Relaxed structures from a DFT study of an adlayer of CH on Mo(111)

They can include metastable forms and reference structures, such as a clean host or a free molecule. Learned potentials proposed many of the starting structures, and made any amorphous part.

A slab (CHMo84), relaxed in rev-vdW-DF2 with the first 42 atoms held:
86
Lattice="11.7814 0 0 -5.8907 10.203 0 0 0 27.5" pbc="T T F"
Mo 9.257 0.486 6
Mo 1.683 1.943 6
Mo 5.891 3.401 6
Mo -1.683 4.859 6
Mo 2.525 6.316 6
Mo 6.732 7.774 6
Mo -0.841 9.231 6
Mo 6.732 0.972 6.909
Mo -0.841 2.429 6.909
Mo 3.366 3.887 6.909
Mo 7.574 5.344 6.909
Mo 0 6.802 6.909
Mo 4.208 8.26 6.909
Mo -3.366 9.717 6.909
Mo 0 0 7.818
Mo 4.208 1.458 7.818
Mo 8.415 2.915 7.818
Mo 0.842 4.373 7.818
Mo 5.049 5.83 7.818
Mo -2.525 7.288 7.818
Mo 1.683 8.745 7.818
Mo 9.257 0.486 8.727
Mo 1.683 1.943 8.727
Mo 5.891 3.401 8.727
Mo -1.683 4.859 8.727
Mo 2.525 6.316 8.727
Mo 6.732 7.774 8.727
Mo -0.841 9.231 8.727
Mo 6.732 0.972 9.636
Mo -0.841 2.429 9.636
Mo 3.366 3.887 9.636
Mo 7.574 5.344 9.636
Mo 0 6.802 9.636
Mo 4.208 8.26 9.636
Mo -3.366 9.717 9.636
Mo 0 0 10.545
Mo 4.208 1.458 10.545
Mo 8.415 2.915 10.545
Mo 0.842 4.373 10.545
Mo 5.049 5.83 10.545
Mo -2.525 7.288 10.545
Mo 1.683 8.745 10.545
Mo 9.251 0.482 11.462
Mo 1.696 1.941 11.466
Mo 5.887 3.397 11.466
Mo -1.677 4.861 11.455
Mo 2.52 6.324 11.472
Mo 6.726 7.774 11.461
Mo -0.839 9.234 11.465
Mo 6.734 0.969 12.393
Mo -0.837 2.421 12.389
Mo 3.362 3.881 12.403
Mo 7.564 5.337 12.386
Mo 0.001 6.804 12.404
Mo 4.2 8.252 12.406
Mo -3.365 9.708 12.403
Mo 4.23 1.439 13.317
Mo 8.431 2.933 13.272
Mo 0.842 4.368 13.285
Mo 5.033 5.83 13.29
Mo -2.541 7.272 13.283
Mo 1.658 8.764 13.319
Mo 5.889 10.201 13.282
Mo 9.28 0.458 14.274
Mo 1.684 1.935 14.29
Mo 5.852 3.414 14.285
Mo -1.682 4.851 14.261
Mo 2.52 6.306 14.31
Mo 6.697 7.768 14.281
Mo -0.893 9.179 14.337
Mo 6.852 1.108 15.038
Mo -0.836 2.417 15.008
Mo 3.341 3.879 15.038
Mo 7.557 5.341 15.002
Mo -0.013 6.745 15.025
Mo 4.194 8.242 15.043
Mo -3.422 9.691 15.025
Mo 5.04 5.83 15.747
Mo -2.571 7.239 15.736
Mo -0.001 0.013 15.751
Mo 4.232 1.381 15.769
Mo 8.464 2.969 15.756
Mo 0.838 4.359 15.752
Mo 1.607 8.764 15.769
C -0.18 10.002 16.239
H -0.41 9.691 17.279

A slab (C4H4Mo84), relaxed in rev-vdW-DF2 with the first 42 atoms held:
92
Lattice="11.7814 0 0 -5.8907 10.203 0 0 0 27.5" pbc="T T F"
Mo 9.257 0.486 6
Mo 1.683 1.943 6
Mo 5.891 3.401 6
Mo -1.683 4.859 6
Mo 2.525 6.316 6
Mo 6.732 7.774 6
Mo -0.841 9.231 6
Mo 6.732 0.972 6.909
Mo -0.841 2.429 6.909
Mo 3.366 3.887 6.909
Mo 7.574 5.344 6.909
Mo 0 6.802 6.909
Mo 4.208 8.26 6.909
Mo -3.366 9.717 6.909
Mo 0 0 7.818
Mo 4.208 1.458 7.818
Mo 8.415 2.915 7.818
Mo 0.842 4.373 7.818
Mo 5.049 5.83 7.818
Mo -2.525 7.288 7.818
Mo 1.683 8.745 7.818
Mo 9.257 0.486 8.727
Mo 1.683 1.943 8.727
Mo 5.891 3.401 8.727
Mo -1.683 4.859 8.727
Mo 2.525 6.316 8.727
Mo 6.732 7.774 8.727
Mo -0.841 9.231 8.727
Mo 6.732 0.972 9.636
Mo -0.841 2.429 9.636
Mo 3.366 3.887 9.636
Mo 7.574 5.344 9.636
Mo 0 6.802 9.636
Mo 4.208 8.26 9.636
Mo -3.366 9.717 9.636
Mo 0 0 10.545
Mo 4.208 1.458 10.545
Mo 8.415 2.915 10.545
Mo 0.842 4.373 10.545
Mo 5.049 5.83 10.545
Mo -2.525 7.288 10.545
Mo 1.683 8.745 10.545
Mo 9.248 0.486 11.464
Mo 1.686 1.942 11.456
Mo 5.893 3.4 11.47
Mo -1.692 4.857 11.453
Mo 2.54 6.32 11.461
Mo 6.718 7.775 11.465
Mo -0.831 9.232 11.451
Mo 6.733 0.966 12.383
Mo -0.853 2.418 12.381
Mo 3.373 3.877 12.396
Mo 7.555 5.332 12.397
Mo 0.004 6.797 12.374
Mo 4.2 8.258 12.4
Mo -3.368 9.701 12.383
Mo -0.013 0.041 13.303
Mo 4.226 1.426 13.312
Mo 8.415 2.941 13.325
Mo 0.85 4.373 13.269
Mo 5.053 5.838 13.349
Mo -2.526 7.297 13.271
Mo 1.692 8.735 13.335
Mo 1.692 1.905 14.239
Mo -1.713 4.84 14.226
Mo 9.205 0.463 14.294
Mo 5.832 3.37 14.31
Mo 2.508 6.261 14.271
Mo 6.707 7.77 14.258
Mo -0.869 9.174 14.253
Mo 6.766 1.001 15.039
Mo -0.752 2.565 15.035
Mo 3.31 3.796 15.021
Mo -0.04 6.731 14.98
Mo -3.41 9.691 15.011
Mo 7.664 5.494 15.066
Mo 4.301 8.346 15.065
Mo 11.702 0.083 15.788
Mo 4.218 1.315 15.783
Mo 8.352 2.908 15.819
Mo 0.857 4.381 15.768
Mo 4.988 5.754 15.822
Mo -2.509 7.317 15.761
Mo 1.625 8.616 15.819
C 9.842 1.344 16.258
C 6.542 4.189 16.255
C 3.178 7.043 16.254
C -0.141 9.863 16.275
H 9.643 0.929 17.265
H 6.278 3.86 17.28
H 2.912 6.716 17.279
H -0.532 9.613 17.28

A slab (C4H4Mo84), relaxed in rev-vdW-DF2 with the first 42 atoms held:
92
Lattice="11.7814 0 0 -5.8907 10.203 0 0 0 27.5" pbc="T T F"
Mo 9.257 0.486 6
Mo 1.683 1.943 6
Mo 5.891 3.401 6
Mo -1.683 4.859 6
Mo 2.525 6.316 6
Mo 6.732 7.774 6
Mo -0.841 9.231 6
Mo 6.732 0.972 6.909
Mo -0.841 2.429 6.909
Mo 3.366 3.887 6.909
Mo 7.574 5.344 6.909
Mo 0 6.802 6.909
Mo 4.208 8.26 6.909
Mo -3.366 9.717 6.909
Mo 0 0 7.818
Mo 4.208 1.458 7.818
Mo 8.415 2.915 7.818
Mo 0.842 4.373 7.818
Mo 5.049 5.83 7.818
Mo -2.525 7.288 7.818
Mo 1.683 8.745 7.818
Mo 9.257 0.486 8.727
Mo 1.683 1.943 8.727
Mo 5.891 3.401 8.727
Mo -1.683 4.859 8.727
Mo 2.525 6.316 8.727
Mo 6.732 7.774 8.727
Mo -0.841 9.231 8.727
Mo 6.732 0.972 9.636
Mo -0.841 2.429 9.636
Mo 3.366 3.887 9.636
Mo 7.574 5.344 9.636
Mo 0 6.802 9.636
Mo 4.208 8.26 9.636
Mo -3.366 9.717 9.636
Mo 0 0 10.545
Mo 4.208 1.458 10.545
Mo 8.415 2.915 10.545
Mo 0.842 4.373 10.545
Mo 5.049 5.83 10.545
Mo -2.525 7.288 10.545
Mo 1.683 8.745 10.545
Mo 2.515 6.312 11.443
Mo 9.271 0.49 11.455
Mo 1.68 1.946 11.473
Mo 5.902 3.403 11.452
Mo -1.698 4.856 11.473
Mo 6.744 7.777 11.467
Mo -0.857 9.233 11.461
Mo 6.734 0.961 12.372
Mo -0.845 2.431 12.401
Mo 3.363 3.873 12.381
Mo 7.569 5.339 12.409
Mo -0.023 6.793 12.375
Mo 4.22 8.261 12.376
Mo -3.37 9.714 12.41
Mo 0.021 0.005 13.341
Mo 4.245 1.485 13.304
Mo 8.413 2.876 13.327
Mo 0.815 4.418 13.299
Mo 5.034 5.828 13.279
Mo -2.538 7.291 13.344
Mo 1.696 8.725 13.253
Mo 2.513 6.286 14.204
Mo -0.894 9.213 14.248
Mo 9.259 0.44 14.256
Mo 1.663 1.95 14.276
Mo 5.875 3.432 14.257
Mo -1.78 4.827 14.328
Mo 6.708 7.744 14.306
Mo 6.735 0.797 15.007
Mo 3.321 3.903 15.002
Mo 0.066 6.933 15.027
Mo 4.166 8.188 14.988
Mo -0.716 2.522 15.063
Mo 7.485 5.312 15.051
Mo -3.265 9.88 15.08
Mo 4.278 1.603 15.8
Mo 8.382 2.715 15.81
Mo 0.76 4.474 15.787
Mo 4.993 5.836 15.755
Mo -2.603 7.234 15.824
Mo 1.711 8.695 15.771
Mo 5.844 10.105 15.821
C 6.318 2.492 16.25
C 9.973 1.2 16.254
C -1.111 5.7 16.268
C -4.377 8.565 16.261
H 9.659 0.88 17.268
H 5.936 2.787 17.252
H -1.27 5.305 17.291
H -4.641 8.24 17.288

A slab (C4H4Mo84), relaxed in rev-vdW-DF2 with the first 42 atoms held:
92
Lattice="11.7814 0 0 -5.8907 10.203 0 0 0 27.5" pbc="T T F"
Mo 9.257 0.486 6
Mo 1.683 1.943 6
Mo 5.891 3.401 6
Mo -1.683 4.859 6
Mo 2.525 6.316 6
Mo 6.732 7.774 6
Mo -0.841 9.231 6
Mo 6.732 0.972 6.909
Mo -0.841 2.429 6.909
Mo 3.366 3.887 6.909
Mo 7.574 5.344 6.909
Mo 0 6.802 6.909
Mo 4.208 8.26 6.909
Mo -3.366 9.717 6.909
Mo 0 0 7.818
Mo 4.208 1.458 7.818
Mo 8.415 2.915 7.818
Mo 0.842 4.373 7.818
Mo 5.049 5.83 7.818
Mo -2.525 7.288 7.818
Mo 1.683 8.745 7.818
Mo 9.257 0.486 8.727
Mo 1.683 1.943 8.727
Mo 5.891 3.401 8.727
Mo -1.683 4.859 8.727
Mo 2.525 6.316 8.727
Mo 6.732 7.774 8.727
Mo -0.841 9.231 8.727
Mo 6.732 0.972 9.636
Mo -0.841 2.429 9.636
Mo 3.366 3.887 9.636
Mo 7.574 5.344 9.636
Mo 0 6.802 9.636
Mo 4.208 8.26 9.636
Mo -3.366 9.717 9.636
Mo 0 0 10.545
Mo 4.208 1.458 10.545
Mo 8.415 2.915 10.545
Mo 0.842 4.373 10.545
Mo 5.049 5.83 10.545
Mo -2.525 7.288 10.545
Mo 1.683 8.745 10.545
Mo 5.885 3.401 11.431
Mo 9.278 0.483 11.457
Mo 1.67 1.939 11.467
Mo -1.676 4.867 11.467
Mo 2.509 6.314 11.469
Mo 6.737 7.788 11.468
Mo -0.84 9.224 11.468
Mo 6.743 0.952 12.358
Mo -0.846 2.428 12.404
Mo 3.338 3.875 12.38
Mo 7.581 5.361 12.377
Mo -0.001 6.798 12.418
Mo 4.216 8.246 12.398
Mo -3.368 9.715 12.407
Mo 4.223 1.477 13.261
Mo 8.374 2.922 13.264
Mo 0.799 4.361 13.342
Mo 5.043 5.788 13.263
Mo -2.515 7.306 13.342
Mo 1.734 8.757 13.302
Mo -5.884 10.201 13.348
Mo 5.869 3.396 14.174
Mo 9.262 0.488 14.271
Mo 1.7 1.94 14.3
Mo -1.709 4.867 14.304
Mo 2.5 6.273 14.268
Mo 6.724 7.749 14.298
Mo -0.844 9.213 14.265
Mo 6.704 0.99 14.965
Mo 3.377 3.88 15.014
Mo 7.519 5.297 14.986
Mo 4.241 8.051 15.05
Mo -1.056 2.445 15.062
Mo 0.13 6.968 15.097
Mo -3.196 9.84 15.073
Mo 4.3 1.518 15.768
Mo 8.285 2.933 15.757
Mo 0.706 4.281 15.816
Mo 5.028 5.712 15.773
Mo -2.591 7.21 15.827
Mo 1.775 8.888 15.797
Mo -5.85 10.173 15.85
C 0.661 2.079 16.252
C -1.023 5.689 16.262
C -4.365 8.555 16.256
C 3.864 9.741 16.251
H 1.039 2.001 17.292
H -1.239 5.297 17.277
H -4.639 8.233 17.28
H 3.515 10.079 17.25

A slab (C4H4Mo84), relaxed in rev-vdW-DF2 with the first 42 atoms held:
92
Lattice="11.7814 0 0 -5.8907 10.203 0 0 0 27.5" pbc="T T F"
Mo 9.257 0.486 6
Mo 1.683 1.943 6
Mo 5.891 3.401 6
Mo -1.683 4.859 6
Mo 2.525 6.316 6
Mo 6.732 7.774 6
Mo -0.841 9.231 6
Mo 6.732 0.972 6.909
Mo -0.841 2.429 6.909
Mo 3.366 3.887 6.909
Mo 7.574 5.344 6.909
Mo 0 6.802 6.909
Mo 4.208 8.26 6.909
Mo -3.366 9.717 6.909
Mo 0 0 7.818
Mo 4.208 1.458 7.818
Mo 8.415 2.915 7.818
Mo 0.842 4.373 7.818
Mo 5.049 5.83 7.818
Mo -2.525 7.288 7.818
Mo 1.683 8.745 7.818
Mo 9.257 0.486 8.727
Mo 1.683 1.943 8.727
Mo 5.891 3.401 8.727
Mo -1.683 4.859 8.727
Mo 2.525 6.316 8.727
Mo 6.732 7.774 8.727
Mo -0.841 9.231 8.727
Mo 6.732 0.972 9.636
Mo -0.841 2.429 9.636
Mo 3.366 3.887 9.636
Mo 7.574 5.344 9.636
Mo 0 6.802 9.636
Mo 4.208 8.26 9.636
Mo -3.366 9.717 9.636
Mo 0 0 10.545
Mo 4.208 1.458 10.545
Mo 8.415 2.915 10.545
Mo 0.842 4.373 10.545
Mo 5.049 5.83 10.545
Mo -2.525 7.288 10.545
Mo 1.683 8.745 10.545
Mo -1.669 4.855 11.448
Mo 9.253 0.481 11.454
Mo 1.687 1.938 11.471
Mo 5.876 3.403 11.46
Mo 2.521 6.316 11.467
Mo 6.741 7.777 11.456
Mo -0.855 9.232 11.46
Mo 6.716 0.968 12.377
Mo -0.827 2.42 12.392
Mo 3.363 3.877 12.403
Mo 7.577 5.34 12.377
Mo 0.007 6.796 12.379
Mo 4.195 8.247 12.379
Mo -3.373 9.71 12.411
Mo 4.2 1.467 13.337
Mo 8.424 2.921 13.259
Mo 0.861 4.366 13.333
Mo 5.06 5.875 13.299
Mo -2.494 7.248 13.311
Mo 1.631 8.794 13.293
Mo 5.875 10.164 13.305
Mo 9.259 0.474 14.225
Mo 5.871 3.394 14.244
Mo 1.657 1.898 14.323
Mo -1.674 4.778 14.262
Mo 2.514 6.282 14.265
Mo 6.769 7.753 14.301
Mo -0.918 9.225 14.296
Mo 6.821 1.119 15.034
Mo -0.865 2.363 15.011
Mo 7.567 5.292 14.987
Mo 0.105 6.862 15.03
Mo 4.015 8.265 15.032
Mo -3.399 9.649 15.045
Mo 3.485 4.016 15.069
Mo 4.128 1.429 15.822
Mo 8.423 2.931 15.758
Mo 0.815 4.279 15.824
Mo 5.153 5.923 15.803
Mo -2.455 7.126 15.758
Mo 1.534 8.813 15.798
Mo 5.851 10.101 15.77
C 2.363 2.722 16.275
C -0.956 5.515 16.256
C 5.69 8.005 16.275
C -0.274 10.112 16.254
H 2.096 2.402 17.302
H -1.278 5.237 17.278
H 6.088 7.787 17.287
H -0.398 9.664 17.262

A slab (C7H7Mo84), relaxed in rev-vdW-DF2 with the first 42 atoms held:
98
Lattice="11.7814 0 0 -5.8907 10.203 0 0 0 27.5" pbc="T T F"
Mo 9.257 0.486 6
Mo 1.683 1.943 6
Mo 5.891 3.401 6
Mo -1.683 4.859 6
Mo 2.525 6.316 6
Mo 6.732 7.774 6
Mo -0.841 9.231 6
Mo 6.732 0.972 6.909
Mo -0.841 2.429 6.909
Mo 3.366 3.887 6.909
Mo 7.574 5.344 6.909
Mo 0 6.802 6.909
Mo 4.208 8.26 6.909
Mo -3.366 9.717 6.909
Mo 0 0 7.818
Mo 4.208 1.458 7.818
Mo 8.415 2.915 7.818
Mo 0.842 4.373 7.818
Mo 5.049 5.83 7.818
Mo -2.525 7.288 7.818
Mo 1.683 8.745 7.818
Mo 9.257 0.486 8.727
Mo 1.683 1.943 8.727
Mo 5.891 3.401 8.727
Mo -1.683 4.859 8.727
Mo 2.525 6.316 8.727
Mo 6.732 7.774 8.727
Mo -0.841 9.231 8.727
Mo 6.732 0.972 9.636
Mo -0.841 2.429 9.636
Mo 3.366 3.887 9.636
Mo 7.574 5.344 9.636
Mo 0 6.802 9.636
Mo 4.208 8.26 9.636
Mo -3.366 9.717 9.636
Mo 0 0 10.545
Mo 4.208 1.458 10.545
Mo 8.415 2.915 10.545
Mo 0.842 4.373 10.545
Mo 5.049 5.83 10.545
Mo -2.525 7.288 10.545
Mo 1.683 8.745 10.545
Mo 9.258 0.487 11.458
Mo 1.684 1.944 11.458
Mo 5.891 3.402 11.458
Mo -1.682 4.859 11.458
Mo 2.526 6.317 11.458
Mo 6.733 7.774 11.458
Mo -0.841 9.232 11.458
Mo 6.727 0.964 12.38
Mo -0.846 2.421 12.38
Mo 3.361 3.879 12.38
Mo 7.569 5.337 12.38
Mo -0.005 6.794 12.38
Mo 4.203 8.252 12.38
Mo -3.371 9.709 12.38
Mo 0.015 0.016 13.324
Mo 4.222 1.474 13.324
Mo 8.43 2.931 13.325
Mo 0.856 4.389 13.325
Mo 5.064 5.847 13.325
Mo -2.51 7.304 13.324
Mo 1.698 8.762 13.324
Mo 9.218 0.442 14.237
Mo 1.644 1.9 14.238
Mo 5.852 3.357 14.238
Mo -1.722 4.814 14.238
Mo 2.486 6.272 14.238
Mo 6.694 7.73 14.237
Mo -0.88 9.188 14.237
Mo 6.78 1.029 15.037
Mo -0.793 2.487 15.037
Mo 3.414 3.945 15.038
Mo 7.622 5.403 15.037
Mo 0.049 6.861 15.038
Mo 4.256 8.319 15.037
Mo -3.318 9.775 15.037
Mo 4.154 1.4 15.835
Mo 8.362 2.858 15.835
Mo 0.788 4.316 15.835
Mo 4.996 5.774 15.834
Mo -2.578 7.231 15.834
Mo 1.63 8.688 15.835
Mo 5.837 10.146 15.835
C 9.896 1.23 16.275
C 2.323 2.687 16.275
C 6.53 4.144 16.274
C -1.043 5.602 16.275
C 3.164 7.059 16.275
C -4.41 8.518 16.275
C -0.203 9.975 16.275
H 9.576 0.861 17.267
H 2.003 2.319 17.268
H 6.21 3.777 17.267
H -1.364 5.236 17.267
H 2.844 6.693 17.268
H 7.052 8.15 17.267
H -0.523 9.607 17.268

A slab (C7H7Mo84), relaxed in rev-vdW-DF2 with the first 42 atoms held:
98
Lattice="11.7814 0 0 -5.8907 10.203 0 0 0 27.5" pbc="T T F"
Mo 9.257 0.486 6
Mo 1.683 1.943 6
Mo 5.891 3.401 6
Mo -1.683 4.859 6
Mo 2.525 6.316 6
Mo 6.732 7.774 6
Mo -0.841 9.231 6
Mo 6.732 0.972 6.909
Mo -0.841 2.429 6.909
Mo 3.366 3.887 6.909
Mo 7.574 5.344 6.909
Mo 0 6.802 6.909
Mo 4.208 8.26 6.909
Mo -3.366 9.717 6.909
Mo 0 0 7.818
Mo 4.208 1.458 7.818
Mo 8.415 2.915 7.818
Mo 0.842 4.373 7.818
Mo 5.049 5.83 7.818
Mo -2.525 7.288 7.818
Mo 1.683 8.745 7.818
Mo 9.257 0.486 8.727
Mo 1.683 1.943 8.727
Mo 5.891 3.401 8.727
Mo -1.683 4.859 8.727
Mo 2.525 6.316 8.727
Mo 6.732 7.774 8.727
Mo -0.841 9.231 8.727
Mo 6.732 0.972 9.636
Mo -0.841 2.429 9.636
Mo 3.366 3.887 9.636
Mo 7.574 5.344 9.636
Mo 0 6.802 9.636
Mo 4.208 8.26 9.636
Mo -3.366 9.717 9.636
Mo 0 0 10.545
Mo 4.208 1.458 10.545
Mo 8.415 2.915 10.545
Mo 0.842 4.373 10.545
Mo 5.049 5.83 10.545
Mo -2.525 7.288 10.545
Mo 1.683 8.745 10.545
Mo 9.258 0.487 11.457
Mo 1.684 1.944 11.458
Mo 5.892 3.402 11.458
Mo -1.682 4.859 11.457
Mo 2.525 6.317 11.458
Mo 6.733 7.774 11.457
Mo -0.841 9.232 11.458
Mo 6.728 0.964 12.38
Mo -0.846 2.422 12.379
Mo 3.362 3.879 12.379
Mo 7.569 5.337 12.38
Mo -0.005 6.795 12.38
Mo 4.203 8.252 12.379
Mo -3.371 9.71 12.379
Mo 0.014 0.017 13.324
Mo 4.222 1.474 13.324
Mo 8.43 2.932 13.324
Mo 0.856 4.39 13.324
Mo 5.064 5.847 13.324
Mo -2.51 7.305 13.324
Mo 1.698 8.762 13.324
Mo 9.218 0.443 14.236
Mo 1.643 1.9 14.237
Mo 5.851 3.358 14.237
Mo -1.722 4.816 14.237
Mo 2.486 6.273 14.237
Mo 6.694 7.731 14.237
Mo -0.881 9.189 14.237
Mo 6.781 1.03 15.037
Mo -0.793 2.488 15.037
Mo 3.414 3.945 15.036
Mo 7.622 5.403 15.037
Mo 0.049 6.862 15.037
Mo 4.256 8.318 15.037
Mo -3.318 9.775 15.037
Mo 4.154 1.401 15.834
Mo 8.362 2.859 15.834
Mo 0.788 4.316 15.834
Mo 4.996 5.774 15.833
Mo -2.578 7.231 15.834
Mo 1.63 8.689 15.834
Mo 5.837 10.146 15.834
C 9.896 1.229 16.274
C 2.321 2.686 16.274
C 6.529 4.144 16.273
C -1.044 5.603 16.273
C 3.164 7.06 16.274
C -4.41 8.517 16.275
C -0.203 9.975 16.274
H 9.575 0.86 17.266
H 1.997 2.32 17.266
H 6.209 3.776 17.265
H -1.366 5.235 17.265
H 2.841 6.692 17.265
H 7.049 8.152 17.268
H -0.523 9.606 17.266

A slab (C8H8Mo84), relaxed in rev-vdW-DF2 with the first 42 atoms held:
100
Lattice="11.7814 0 0 -5.8907 10.203 0 0 0 27.5" pbc="T T F"
Mo 9.257 0.486 6
Mo 1.683 1.943 6
Mo 5.891 3.401 6
Mo -1.683 4.859 6
Mo 2.525 6.316 6
Mo 6.732 7.774 6
Mo -0.841 9.231 6
Mo 6.732 0.972 6.909
Mo -0.841 2.429 6.909
Mo 3.366 3.887 6.909
Mo 7.574 5.344 6.909
Mo 0 6.802 6.909
Mo 4.208 8.26 6.909
Mo -3.366 9.717 6.909
Mo 0 0 7.818
Mo 4.208 1.458 7.818
Mo 8.415 2.915 7.818
Mo 0.842 4.373 7.818
Mo 5.049 5.83 7.818
Mo -2.525 7.288 7.818
Mo 1.683 8.745 7.818
Mo 9.257 0.486 8.727
Mo 1.683 1.943 8.727
Mo 5.891 3.401 8.727
Mo -1.683 4.859 8.727
Mo 2.525 6.316 8.727
Mo 6.732 7.774 8.727
Mo -0.841 9.231 8.727
Mo 6.732 0.972 9.636
Mo -0.841 2.429 9.636
Mo 3.366 3.887 9.636
Mo 7.574 5.344 9.636
Mo 0 6.802 9.636
Mo 4.208 8.26 9.636
Mo -3.366 9.717 9.636
Mo 0 0 10.545
Mo 4.208 1.458 10.545
Mo 8.415 2.915 10.545
Mo 0.842 4.373 10.545
Mo 5.049 5.83 10.545
Mo -2.525 7.288 10.545
Mo 1.683 8.745 10.545
Mo 9.255 0.487 11.462
Mo 1.681 1.938 11.454
Mo 5.897 3.405 11.454
Mo -1.68 4.858 11.475
Mo 2.527 6.313 11.456
Mo 6.729 7.77 11.458
Mo -0.841 9.227 11.461
Mo 6.73 0.968 12.38
Mo -0.848 2.426 12.383
Mo 3.369 3.877 12.368
Mo 7.571 5.334 12.39
Mo -0.006 6.793 12.383
Mo 4.199 8.252 12.38
Mo -3.367 9.707 12.376
Mo 0.012 0.013 13.317
Mo 4.224 1.469 13.31
Mo 8.436 2.941 13.327
Mo 0.866 4.37 13.315
Mo 5.056 5.846 13.326
Mo -2.531 7.304 13.325
Mo 1.693 8.755 13.324
Mo 1.658 1.889 14.225
Mo 5.862 3.356 14.243
Mo 2.471 6.27 14.229
Mo 6.688 7.733 14.238
Mo -0.871 9.19 14.245
Mo 9.202 0.445 14.26
Mo -1.699 4.814 14.253
Mo 6.789 1.031 15.036
Mo -0.75 2.461 15.034
Mo 3.408 3.925 15.028
Mo 0.013 6.821 15.01
Mo 4.249 8.319 15.035
Mo -3.312 9.782 15.034
Mo 7.591 5.396 15.091
Mo 4.175 1.39 15.837
Mo 0.865 4.249 15.839
Mo 4.951 5.775 15.839
Mo 1.607 8.669 15.833
Mo 5.837 10.128 15.837
Mo 8.417 2.855 15.851
Mo -2.595 7.281 15.854
C 6.429 4.129 16.249
C 9.914 1.229 16.279
C 2.378 2.632 16.295
C 3.132 7.069 16.267
C -4.417 8.54 16.281
C -0.182 9.975 16.277
C -2.496 5.086 16.441
C -1.109 5.572 16.387
H 9.634 0.847 17.279
H 2.024 2.267 17.276
H 6.227 3.72 17.258
H -0.539 5.301 17.328
H 2.855 6.673 17.263
H 7.063 8.154 17.272
H -0.523 9.627 17.27
H 9.076 4.481 17.367

A slab (C8H8Mo84), relaxed in rev-vdW-DF2 with the first 42 atoms held:
100
Lattice="11.7814 0 0 -5.8907 10.203 0 0 0 27.5" pbc="T T F"
Mo 9.257 0.486 6
Mo 1.683 1.943 6
Mo 5.891 3.401 6
Mo -1.683 4.859 6
Mo 2.525 6.316 6
Mo 6.732 7.774 6
Mo -0.841 9.231 6
Mo 6.732 0.972 6.909
Mo -0.841 2.429 6.909
Mo 3.366 3.887 6.909
Mo 7.574 5.344 6.909
Mo 0 6.802 6.909
Mo 4.208 8.26 6.909
Mo -3.366 9.717 6.909
Mo 0 0 7.818
Mo 4.208 1.458 7.818
Mo 8.415 2.915 7.818
Mo 0.842 4.373 7.818
Mo 5.049 5.83 7.818
Mo -2.525 7.288 7.818
Mo 1.683 8.745 7.818
Mo 9.257 0.486 8.727
Mo 1.683 1.943 8.727
Mo 5.891 3.401 8.727
Mo -1.683 4.859 8.727
Mo 2.525 6.316 8.727
Mo 6.732 7.774 8.727
Mo -0.841 9.231 8.727
Mo 6.732 0.972 9.636
Mo -0.841 2.429 9.636
Mo 3.366 3.887 9.636
Mo 7.574 5.344 9.636
Mo 0 6.802 9.636
Mo 4.208 8.26 9.636
Mo -3.366 9.717 9.636
Mo 0 0 10.545
Mo 4.208 1.458 10.545
Mo 8.415 2.915 10.545
Mo 0.842 4.373 10.545
Mo 5.049 5.83 10.545
Mo -2.525 7.288 10.545
Mo 1.683 8.745 10.545
Mo 9.258 0.493 11.452
Mo 1.685 1.945 11.456
Mo 5.893 3.39 11.464
Mo -1.69 4.864 11.47
Mo 2.525 6.311 11.454
Mo 6.741 7.772 11.45
Mo -0.839 9.237 11.461
Mo 6.724 0.968 12.344
Mo -0.849 2.438 12.376
Mo 3.371 3.876 12.383
Mo 7.572 5.328 12.393
Mo 0.001 6.803 12.392
Mo 4.205 8.246 12.36
Mo -3.37 9.704 12.362
Mo -0.004 0.021 13.302
Mo 4.198 1.453 13.341
Mo 0.855 4.403 13.316
Mo 5.075 5.831 13.309
Mo -2.505 7.322 13.335
Mo 1.719 8.766 13.298
Mo 8.408 2.909 13.351
Mo 9.21 0.464 14.199
Mo 1.645 1.91 14.223
Mo 2.508 6.265 14.23
Mo 6.702 7.702 14.215
Mo -0.834 9.209 14.23
Mo 5.87 3.325 14.276
Mo -1.728 4.843 14.272
Mo -0.785 2.516 15.029
Mo 3.425 3.946 15.042
Mo 0.119 6.905 15.05
Mo 4.279 8.293 14.999
Mo 6.722 0.908 15.099
Mo 7.624 5.374 15.063
Mo -3.455 9.726 15.067
Mo 0.787 4.333 15.831
Mo 5.011 5.75 15.832
Mo 5.773 10.154 15.829
Mo 4.072 1.365 15.854
Mo 8.361 2.809 15.862
Mo -2.509 7.3 15.857
Mo 1.811 8.705 15.945
C 9.901 1.264 16.243
C -1.763 9.465 16.247
C 2.301 2.707 16.271
C 6.561 4.108 16.306
C -1.027 5.68 16.275
C 3.226 7.019 16.283
C -4.601 8.455 16.256
C 6.934 0.166 16.935
H 9.575 0.822 17.204
H -1.332 9.161 17.22
H 1.99 2.301 17.252
H 6.219 3.753 17.294
H -1.297 5.284 17.273
H 2.879 6.734 17.296
H 7.015 8.026 17.259
H 6.735 0.378 18
